Relaxed crystal structures

Cd(OCN)2 (C2/m), relaxed in r2SCAN+rVV10:
{"group": "C2/m", "cell": {"a": 10.119, "b": 3.471, "c": 5.518, "beta": 87.85}, "sites": [["Cd", "2a", 0, 0, 0], ["N", "4i", 0.1147, 0.5, 0.1615], ["C", "4i", 0.2218, 0.5, 0.2456], ["O", "4i", 0.3298, 0.5, 0.3256]]}

Zn(OCN)2 (C2/m), relaxed in r2SCAN+rVV10:
{"group": "C2/m", "cell": {"a": 9.539, "b": 3.164, "c": 5.537, "beta": 86.53}, "sites": [["Zn", "2a", 0, 0, 0], ["N", "4i", 0.1068, 0.5, 0.1559], ["C", "4i", 0.2199, 0.5, 0.238], ["O", "4i", 0.3345, 0.5, 0.3128]]}

Cu(OCN)2 (C2/m), relaxed in r2SCAN+rVV10:
{"group": "C2/m", "cell": {"a": 9.694, "b": 3.012, "c": 5.857, "beta": 97.28}, "sites": [["Cu", "2a", 0, 0, 0], ["N", "4i", 0.1184, 0.5, 0.1287], ["C", "4i", 0.2313, 0.5, 0.243], ["O", "4i", 0.3426, 0.5, 0.3496]]}

Be(OCN)2 (P-4m2), relaxed in r2SCAN+rVV10:
{"group": "P-4m2", "cell": {"a": 3.005, "c": 8.808}, "sites": [["Be", "1a", 0, 0, 0], ["N", "2g", 0, 0.5, 0.1042], ["C", "2g", 0, 0.5, 0.2429], ["O", "2g", 0, 0.5, 0.3747]]}

Zn(OCN)2 (P-3m1), relaxed in r2SCAN+rVV10:
{"group": "P-3m1", "cell": {"a": 3.241, "c": 9.416}, "sites": [["Zn", "1a", 0, 0, 0], ["N", "2d", "1/3", "2/3", 0.1175], ["C", "2d", "1/3", "2/3", 0.2476], ["O", "2d", "1/3", "2/3", 0.3711]]}

Zn(OCN)2 (C2/m), relaxed in rev-vdW-DF2:
{"group": "C2/m", "cell": {"a": 9.64, "b": 3.187, "c": 5.657, "beta": 87.99}, "sites": [["Zn", "2a", 0, 0, 0], ["N", "4i", 0.108, 0.5, 0.1511], ["C", "4i", 0.2209, 0.5, 0.2365], ["O", "4i", 0.335, 0.5, 0.3144]]}

CuOCN (R3m), relaxed in r2SCAN+rVV10:
{"group": "R3m", "cell": {"a": 3.311, "c": 15.548}, "sites": [["Cu", "3a", 0, 0, 0], ["O", "3a", 0, 0, 0.131], ["C", "3a", 0, 0, 0.2075], ["N", "3a", 0, 0, 0.2856]]}

Zn(OCN)2 (C2/m), relaxed in r2SCAN+rVV10:
{"group": "C2/m", "cell": {"a": 9.64, "b": 3.163, "c": 6.246, "beta": 63.47}, "sites": [["Zn", "2a", 0, 0, 0], ["N", "4i", 0.0609, 0.5, 0.1641], ["C", "4i", 0.1589, 0.5, 0.2326], ["O", "4i", 0.2581, 0.5, 0.2965]]}

Ga(OCN)3 (Cm), relaxed in r2SCAN+rVV10:
{"group": "Cm", "cell": {"a": 7.24, "b": 9.426, "c": 5.09, "beta": 126.1}, "sites": [["Ga", "2a", 0, 0, 0], ["N", "2a", 0.3189, 0, 0.1724], ["C", "2a", 0.4809, 0, 0.4471], ["O", "2a", 0.6443, 0, 0.7265], ["N", "4b", 0.9993, 0.1539, 0.2551], ["C", "4b", 0.9668, 0.1522, 0.4567], ["O", "4b", -0.0676, 0.1551, 0.6614]]}
